Relaxed structures: amorphous Si73B16Li11 oxide

A learned potential made each cell by melting and quenching, and DFT then relaxed it at 0 K.

A cell of the glass, with its volume free (B6Li4O65Si27), relaxed in r2SCAN+rVV10:
102
Lattice="11.1871 0 0 0 11.1871 0 0 0 11.1871" pbc="T T T"
O 10.69 1.241 0.124
O 9.271 6.161 0.071
Si 2.019 6.864 0.2
O 3.379 6.012 0.277
O 10.407 3.813 0.413
Si 9.408 0.354 0.512
O 7.399 8.628 0.463
O 8.094 1.311 0.628
O 0.783 5.927 0.569
Si 10.453 5.397 0.776
O 3.41 2.749 1.037
O 5.633 2 1.167
O 2.211 8.095 1.226
B 6.472 9.289 1.239
O 6.312 10.644 1.183
Si 2.352 9.707 1.29
Li 8.666 7.363 1.424
Si 6.801 0.965 1.536
B 4.639 2.807 1.615
Li 6.043 5.517 1.67
O 0.958 10.27 1.866
O 9.625 10.876 1.967
O 10.27 8.278 2.087
O 5.705 8.53 2.063
O 3.558 10.064 2.346
O 10.329 5.429 2.424
O 7.659 5.755 2.519
Si 10.697 9.746 2.467
O 4.887 3.773 2.577
O 7.131 1.046 3.096
Si 4.637 9.153 3.141
Si 8.945 5.306 3.294
Li 10.931 7.052 3.305
B 4.283 4.123 3.761
O 3.906 7.924 3.828
O 8.947 3.809 3.943
O 4.107 5.445 4.021
O 10.765 9.862 4.104
O 5.473 9.892 4.315
B 9.759 2.816 4.387
O 9.349 6.475 4.444
Si 7.732 0.935 4.576
O 9.216 1.577 4.647
O 11.11 2.984 4.636
O 3.926 3.183 4.667
Si 3.628 6.738 4.845
O 1.085 0.605 5.108
O 7.834 10.588 5.102
O 2.037 6.815 5.209
O 7.232 8.02 5.162
Si 0.551 10.28 5.302
O 1.726 9.146 5.384
Si 6.644 9.521 5.39
O 6.668 1.685 5.534
Si 8.309 6.895 5.615
Si 0.678 2.044 5.742
O 7.636 5.457 5.999
B 1.701 7.916 5.993
Si 3.513 3.245 6.248
O 4.409 6.961 6.275
O 2.051 2.615 6.353
O 11.027 10.211 6.744
O 3.377 4.731 6.866
O 9.088 7.409 6.934
O 6.053 9.655 6.893
Si 6.252 2.049 7.045
O 10.819 2.014 6.967
O 4.693 2.486 7.043
O 1.437 7.734 7.31
Si 7.309 4.799 7.44
O 7.329 3.189 7.516
Si 4.373 5.857 7.482
O 5.803 5.19 7.722
O 6.361 0.803 8.053
B 10.563 1.791 8.277
Si 0.25 10.488 8.283
Si 5.852 10.47 8.281
Si 9.186 6.863 8.473
O 8.288 5.484 8.564
O 1.797 10.924 8.554
O 10.485 0.508 8.755
O 10.744 6.561 8.753
Si 0.717 7.691 8.755
O 4.322 10.36 8.794
O 4.047 6.344 8.976
O 11.178 9.111 9.073
O 10.416 2.816 9.161
O 8.554 8.015 9.386
O 6.772 9.867 9.444
Si 3.061 11.006 9.584
O 3.45 1.35 9.902
O 3.827 3.929 9.919
O 1.797 7.443 9.894
Si 8.007 9.241 10.244
Si 4.392 5.426 10.325
O 1.438 2.869 10.534
Si 3.031 2.726 10.634
Li 7.684 5.445 10.595
O 9.103 10.35 10.632
Si 11.034 2.69 10.672
O 5.859 5.409 10.919
O 2.718 10.275 10.997

A cell of the glass, with its volume free (B6Li4O65Si27), relaxed in r2SCAN+rVV10:
102
Lattice="11.0277 0 0 0 11.0277 0 0 0 11.0277" pbc="T T T"
Si 2.62 8.789 0.043
O 4.679 10.964 0.246
O 0.699 5.374 0.272
O 9.21 5.374 0.502
O 2.908 1.798 0.773
B 4.118 2.745 1.089
O 10.532 3.248 1.337
Si 10.561 4.886 1.257
Si 8.631 10.617 1.324
O 7.102 0.101 1.447
Si 9.122 2.402 1.371
Si 5.535 0.447 1.529
O 9.569 0.878 1.639
O 5.229 2.019 1.649
O 2.644 8.657 1.651
Li 1.739 2.769 1.985
O 3.508 3.702 2.038
O 9.035 9.445 2.35
O 8.132 2.945 2.516
O 10.791 5.279 2.826
O 0.288 8.932 2.813
O 5.044 10.77 2.9
Si 1.882 9.106 3.007
O 5.854 4.258 3.12
B 9.973 8.737 3.081
Si 4.265 4.27 3.351
O 2.183 10.648 3.521
Si 6.965 3.181 3.609
O 3.708 5.72 3.841
O 1.528 3.597 3.927
O 9.588 7.836 4.026
O 6.305 1.772 4.103
O 2.577 8.144 4.101
Si 0.439 4.811 4.24
Si 5.538 0.346 4.318
O 3.974 3.22 4.595
Si 2.769 6.697 4.742
O 7.697 3.984 4.829
O 1.283 6.049 4.854
Si 2.588 0.066 5.044
O 7.017 7.328 5.001
O 6.623 10.386 4.957
O 4.191 0.27 5.237
Si 2.486 3.088 5.185
Si 8.473 7.816 5.25
O 10.582 4.104 5.377
O 2.035 1.56 5.522
O 8.602 9.402 5.781
B 7.537 10.22 5.933
O 1.88 10.012 5.982
Li 5.849 6.667 6.186
O 3.544 6.933 6.177
Si 7.597 3.876 6.419
O 2.373 4.086 6.465
O 10.152 1.605 6.579
O 7.04 2.39 6.643
O 9.108 6.994 6.554
Si 10.272 3.169 6.712
O 6.641 4.995 7.138
O 7.445 10.875 7.139
O 8.967 3.967 7.264
B 3.63 7.742 7.301
O 0.234 8.146 7.267
Li 0.832 1.212 7.445
Si 1.309 9.369 7.391
Li 9.768 10.913 7.533
Si 6.884 1.239 7.724
Si 9.857 7.607 7.84
O 2.655 8.509 7.839
O 0.406 3.377 7.881
O 4.877 7.74 7.932
Si 1.761 4.243 7.98
O 5.316 1.389 8.077
O 0.643 10.563 8.168
O 9.026 8.862 8.538
O 4.694 10.213 8.452
B 4.442 0.506 8.599
O 1.472 5.715 8.639
Si 6.521 4.901 8.78
O 2.821 3.6 9.001
O 4.969 5.133 9.025
O 7.809 1.34 9.069
O 9.938 6.502 9.078
Si 5.068 8.831 9.177
O 3.348 0.97 9.266
O 6.961 3.468 9.326
O 7.436 5.968 9.539
O 6.604 8.95 9.653
B 7.746 2.48 9.822
Si 8.199 9.006 9.936
Si 3.878 4.398 9.954
Si 1.649 6.143 10.229
Si 8.826 6.329 10.274
O 1.533 7.741 10.446
O 4.068 8.459 10.398
O 3.113 5.629 10.679
Si 3.204 0.542 10.823
O 2.16 10.334 10.848
O 8.752 10.263 10.772
O 4.577 3.381 10.934
O 8.569 7.773 10.923
O 8.428 2.603 10.97

A cell of the glass, with its volume free (B6Li4O65Si27), relaxed in r2SCAN+rVV10:
102
Lattice="11.3974 0 0 0 11.3974 0 0 0 11.3974" pbc="T T T"
Si 2.472 6.071 0.024
O 8.486 6.927 0.007
O 9.967 4.797 0.135
O 0.565 1.474 0.237
Si 6.967 1.664 0.219
O 5.799 6.566 0.203
O 2.303 7.558 0.69
O 3.441 5.127 0.908
B 3.012 8.695 0.937
O 5.85 0.786 1.016
Si 9.213 5.903 1.027
O 4.396 8.692 1.006
O 8.354 9.841 0.988
O 7.484 2.853 1.167
O 2.404 9.899 1.182
Si 5.377 7.491 1.469
B 0.66 1.39 1.586
O 8.003 5.306 1.911
O 10.292 6.695 1.917
O 6.752 8.056 2.051
O 1.81 0.91 2.154
Si 7.116 4.008 2.234
O 5.523 4.216 2.243
Si 7.616 9.371 2.326
O 10.993 1.759 2.368
Si 4.16 5.096 2.368
Si 2.571 10.924 2.434
Si 5.619 0.325 2.544
O 4.655 6.638 2.624
O 4.107 11.268 2.824
O 6.54 10.431 2.937
B 10.578 7.346 3.067
O 0.156 8.28 3.086
O 8.699 1.052 3.45
O 10.75 10.76 3.391
O 3.17 4.628 3.518
O 8.622 8.941 3.513
Si 10.321 0.91 3.568
O 6.093 1.463 3.589
O 7.655 3.533 3.693
O 1.904 10.173 3.704
Si 0.391 9.641 3.938
Si 7.539 1.981 4.122
O 9.805 7.059 4.224
B 8.682 7.841 4.352
B 2.61 5.354 4.612
O 1.342 5.481 4.849
Li 5.742 9.92 4.893
O 10.791 1.447 5.012
O 7.671 7.557 5.207
O 3.663 5.943 5.403
O 0.139 9.369 5.504
Li 11.174 5.83 5.646
O 7.738 2.009 5.725
O 5.157 8.108 5.876
O 2.435 8.241 5.892
O 6.478 11.104 6.052
Si 3.71 7.311 6.224
Si 6.649 7.679 6.448
Si 7.644 0.605 6.622
Si 10.585 1.043 6.57
Li 8.973 3.927 6.57
Si 1.019 8.577 6.633
O 9.22 0.119 6.691
O 9.766 5.474 7.112
O 0.166 7.275 7.085
Li 4.883 0.024 7.247
O 0.523 0.448 7.186
O 6.529 6.235 7.168
O 10.253 2.503 7.291
O 7.18 8.872 7.413
O 3.161 11.376 7.639
O 3.695 7.132 7.835
O 6.557 3.648 7.898
O 1.253 9.483 7.919
Si 10.336 6.653 8.003
O 7.2 1.113 8.114
Si 1.696 11.058 8.068
Si 6.209 5.164 8.339
O 9.295 7.847 8.406
O 4.668 5.2 8.79
B 3.763 6.226 8.845
Si 8.022 8.731 8.803
Si 7.182 2.52 8.896
Si 10.185 2.65 8.922
O 8.664 3.067 9.256
O 10.454 1.181 9.487
O 11.25 3.672 9.541
O 10.94 6.245 9.459
O 7.139 5.456 9.64
O 8.46 10.046 9.64
O 1.344 11.333 9.657
O 6.887 8.049 9.753
O 2.963 6.36 9.918
O 6.34 2.297 10.26
Si 0.085 0.438 10.492
Si 11.168 5.008 10.453
Si 7.083 6.726 10.635
Si 8.892 10.66 11.085
O 8.217 0.729 11.219
O 10.511 10.712 11.186
O 1.084 5.273 11.329

A cell of the glass, with its volume free (B6Li4O65Si27), relaxed in r2SCAN+rVV10:
102
Lattice="11.3937 0 0 0 11.3937 0 0 0 11.3937" pbc="T T T"
Si 0.535 8.048 0.132
O 4.403 11.031 0.169
O 1.466 6.747 0.295
O 11.391 4.356 0.462
O 6.687 9.856 0.613
Si 8.277 10.051 0.736
Si 2.916 6.396 0.897
O 8.543 0.226 1
Si 1.247 0.902 1.013
Si 9.638 1.399 0.974
O 7.351 5.481 1.302
O 11.085 0.754 1.39
O 2.08 10.956 1.398
Li 9.987 4.433 1.568
O 0.018 8.534 1.588
Si 3.697 10.956 1.624
O 2.906 4.965 1.699
O 1.975 2.095 1.899
Li 1.068 3.883 1.882
O 8.899 9.19 1.947
O 9.291 2.624 1.964
O 3.261 7.539 1.968
O 5.806 7.467 2.232
O 4.016 0.936 2.436
B 3.208 2.016 2.539
O 4.278 9.765 2.508
Si 6.537 6.067 2.599
Si 10.257 8.736 2.726
Si 4.483 8.206 2.848
O 5.322 5.035 2.962
B 10.138 2.666 3.127
O 11.071 3.606 3.149
Si 3.764 4.631 3.061
O 3.625 3.055 3.301
O 9.922 7.367 3.519
O 7.576 6.202 3.808
O 10.708 9.906 3.755
O 9.848 1.656 4.001
O 6.291 9.176 4.123
O 2.999 5.391 4.259
O 4.092 7.806 4.37
Si 9.002 6.476 4.566
B 7.074 9.952 4.636
Li 11.3 4.17 4.905
B 11.305 10.192 4.962
O 9.716 5.171 5.074
O 7.947 10.789 5.109
Si 3.434 6.618 5.228
O 11.215 0.026 5.546
Si 10.356 1.428 5.536
O 0.649 9.219 5.588
O 8.704 7.408 5.92
O 2.113 7.089 6.006
O 10.959 2.752 6.127
B 7.954 0.215 6.243
O 4.543 6.011 6.24
O 8.962 1.083 6.397
Li 9.549 3.989 6.533
Si 1.034 8.085 6.658
O 6.93 0.069 7.134
O 11.098 7.273 7.082
Si 9.504 7.103 7.295
Si 4.49 5.536 7.77
O 9.257 5.592 7.874
O 1.701 8.671 8.02
O 3.089 4.768 8.075
O 5.695 4.504 8.164
O 8.988 8.098 8.486
O 2.043 2.375 8.564
Si 6.936 0.57 8.687
O 9.16 3.235 8.7
O 4.635 6.872 8.665
O 11.043 1.304 8.811
O 6.263 2.02 8.821
O 1.772 11.131 8.863
O 10.902 9.786 9.004
O 8.483 0.666 9.126
Si 1.132 9.681 9.143
Si 2.749 3.673 9.229
Si 9.61 4.731 9.212
Si 1.198 1.196 9.254
Si 9.608 1.796 9.333
Si 5.681 3.404 9.375
O 11.185 4.753 9.489
O 6.155 10.892 9.588
Si 9.815 8.791 9.688
O 4.164 3.193 9.874
Si 5.04 7.165 10.191
O 1.883 4.278 10.43
O 4.907 8.739 10.438
O 8.782 5.241 10.508
O 6.551 6.647 10.47
O 6.528 3.966 10.638
O 10.642 7.693 10.579
B 0.518 4.476 10.662
O 1.394 9.158 10.672
O 8.881 9.61 10.695
O 1.353 1.323 10.864
O 9.719 2.063 10.913
Si 5.562 10.139 10.881
Si 7.274 5.336 11.082
O 4.05 6.315 11.148

A cell of the glass, with its volume free (B6Li4O65Si27), relaxed in r2SCAN+rVV10:
102
Lattice="11.3788 0 0 0 11.3788 0 0 0 11.3788" pbc="T T T"
O 10.636 9.097 0.17
O 8.147 2.343 0.424
Si 9.452 8.122 0.661
O 2.447 7.843 0.776
Si 7.212 3.552 0.929
O 9.914 6.579 0.887
O 2.905 3.172 0.976
O 7.998 4.821 1.547
Si 9.378 5.505 1.994
O 6.256 2.932 2.07
O 8.92 8.676 2.102
O 10.388 4.25 2.236
Si 2.822 8.543 2.188
O 4.306 9.136 2.211
Li 7.963 10.409 2.21
O 1.639 9.61 2.467
Si 2.838 3.461 2.555
O 3.157 5.013 2.925
O 6.233 10.373 2.877
B 5.465 9.307 2.981
O 1.325 3.154 3.061
O 10.926 10.903 3.235
O 8.666 0.308 3.332
O 4.002 2.645 3.333
Si 0.142 4.215 3.39
O 0.735 5.72 3.411
O 9.226 6.388 3.352
Si 5.549 3.1 3.506
O 2.715 7.512 3.456
Si 9.425 8.001 3.53
B 9.942 0.438 3.609
Si 0.531 9.718 3.637
Li 6.914 0.384 3.829
Si 2.266 6.04 3.815
O 10.969 8.373 3.777
O 5.806 8.24 3.861
O 5.773 4.618 4.036
O 10.485 1.531 4.284
O 6.232 2.117 4.64
O 8.422 8.583 4.64
O 10.939 3.962 4.89
Si 6.91 8.111 5.038
O 1.348 9.834 5.035
Si 10.118 2.617 5.379
O 8.565 3.023 5.387
O 2.279 5.74 5.439
O 7.114 6.525 5.402
Si 6.054 5.32 5.48
Si 7.105 2.668 5.938
O 4.751 6.057 6.031
O 1.307 0.746 6.266
O 6.473 9.023 6.306
Li 0.635 4.773 6.393
O 6.467 4.071 6.453
Si 1.257 10.532 6.479
Si 3.287 6.201 6.635
O 10.586 2.231 6.869
O 7.142 1.518 7.049
O 2.983 7.707 7.054
O 1.579 3.241 7.189
O 11.244 10.051 7.161
Si 0.782 1.905 7.276
O 9.173 11.202 7.275
O 2.488 10.164 7.477
Si 6.35 9.213 7.909
B 10.17 10.466 7.869
O 3.229 5.274 7.96
O 0.369 5.745 7.955
Si 7.902 0.492 8.054
Si 3.219 8.889 8.134
O 4.803 9.114 8.347
O 6.876 10.669 8.399
Li 1.561 4.42 8.5
O 7.231 8.033 8.583
O 0.669 1.129 8.728
O 9.713 7.108 9.112
O 10.012 10.116 9.189
O 5.506 5.385 9.256
Si 11.028 6.152 9.291
O 8.367 1.342 9.355
Si 3.937 5.096 9.41
Si 8.198 7.292 9.627
O 2.582 8.527 9.573
B 1.228 0.731 9.906
O 3.607 3.585 9.869
O 10.419 4.781 10.039
B 6.519 5.104 10.132
O 7.659 5.823 10.054
O 1.106 3.744 10.428
B 11.091 3.67 10.39
O 3.248 6.119 10.439
O 0.696 6.861 10.353
O 2.286 1.379 10.492
O 10.484 2.475 10.642
Si 2.205 7.361 10.638
O 0.716 11.038 10.581
Si 10.601 10.441 10.658
Si 9.124 1.598 10.769
Si 2.479 2.936 10.826
O 8.225 8.192 10.992
O 6.338 4.112 11.059
O 9.584 0.146 11.353

A cell of the glass, with its volume free (B6Li4O65Si27), relaxed in r2SCAN+rVV10:
102
Lattice="10.9418 0 0 0 10.9418 0 0 0 10.9418" pbc="T T T"
Si 0.076 2.084 0.119
O 0.048 5.373 0.058
O 5.109 3.268 0.207
O 1.866 8.98 0.154
Si 6.657 3.673 0.385
Li 0.165 10.207 0.45
O 1.158 1.044 0.782
Si 3.703 3.561 1
O 10.415 3.159 1.129
Si 4.043 6.521 1.192
Si 6.705 7.991 1.49
Si 10.766 4.74 1.575
O 3.373 2.191 1.845
O 3.89 4.962 1.836
O 2.988 10.391 1.764
Si 2.349 0.917 1.929
O 2.832 7.404 1.853
Si 2.115 8.938 1.892
O 6.672 9.561 1.878
O 6.932 3.632 2.005
O 5.434 7.074 1.98
O 8.022 7.268 1.995
O 0.426 9.263 2.105
O 9.385 5.368 2.172
O 7.76 1.12 2.324
O 1.089 4.817 2.472
Li 6.934 5.542 2.566
Si 7.57 10.508 2.842
B 8.979 6.545 2.877
O 9.042 9.899 3.021
Si 7.479 2.546 3.082
O 1.588 0.908 3.343
Li 2.304 5.774 3.263
Si 10.329 8.941 3.349
O 10.019 7.38 3.352
O 2.205 8.882 3.602
O 8.714 3.232 3.83
O 8.053 6.121 4.041
O 6.321 2.276 4.185
O 6.735 10.621 4.225
O 0.208 2.792 4.454
Si 1.259 1.629 4.722
O 4.626 8.778 4.714
Si 3.061 8.349 4.783
O 10.75 9.28 4.887
Si 6.085 0.91 5.039
O 3.064 6.681 4.954
Si 9.74 3.194 5.073
O 4.473 0.782 5.22
O 2.583 2.263 5.375
Si 7.708 6.598 5.522
O 6.944 8.027 5.646
O 0.632 0.615 5.797
B 3.801 1.854 5.77
O 9.998 4.507 5.958
O 9.157 2.124 6.109
O 6.662 5.468 6.133
B 3.734 6.244 6.097
Si 5.439 8.39 6.054
O 2.508 8.872 6.203
Si 10.716 10.245 6.168
O 6.864 0.945 6.447
O 3.472 5.019 6.592
O 8.929 6.691 6.603
O 9.18 10.543 6.585
O 4.44 2.548 6.742
O 4.631 7.102 6.712
Si 8.402 0.982 6.916
O 5.371 9.573 7.155
Si 9.481 5.298 7.256
O 0.517 9.726 7.537
Si 3.996 3.852 7.592
Si 2.097 9.41 7.64
Si 6.684 5.156 7.731
O 8.189 4.541 7.977
O 3.097 10.691 7.989
O 5.43 4.281 8.239
Si 4.664 10.477 8.293
O 10.623 5.552 8.362
O 8.476 1.299 8.479
O 2.759 3.451 8.54
O 6.646 6.521 8.649
O 5.553 0.818 8.834
O 2.407 8.38 8.845
Li 4.962 7.762 9.589
O 0.789 2.649 9.684
B 2.025 3.277 9.678
O 5.174 9.758 9.74
Si 10.493 6.297 9.818
O 0.394 7.661 9.822
B 6.05 10.866 9.807
O 8.947 6.738 9.964
B 1.597 8.275 9.985
Si 8.283 1.291 10.059
Si 7.377 6.545 10.107
O 7.23 0.082 10.449
O 7.656 2.683 10.561
O 4.125 6.532 10.58
O 9.776 1.038 10.689
O 6.732 7.857 10.801
O 2.513 3.694 10.875
O 6.988 5.196 10.925
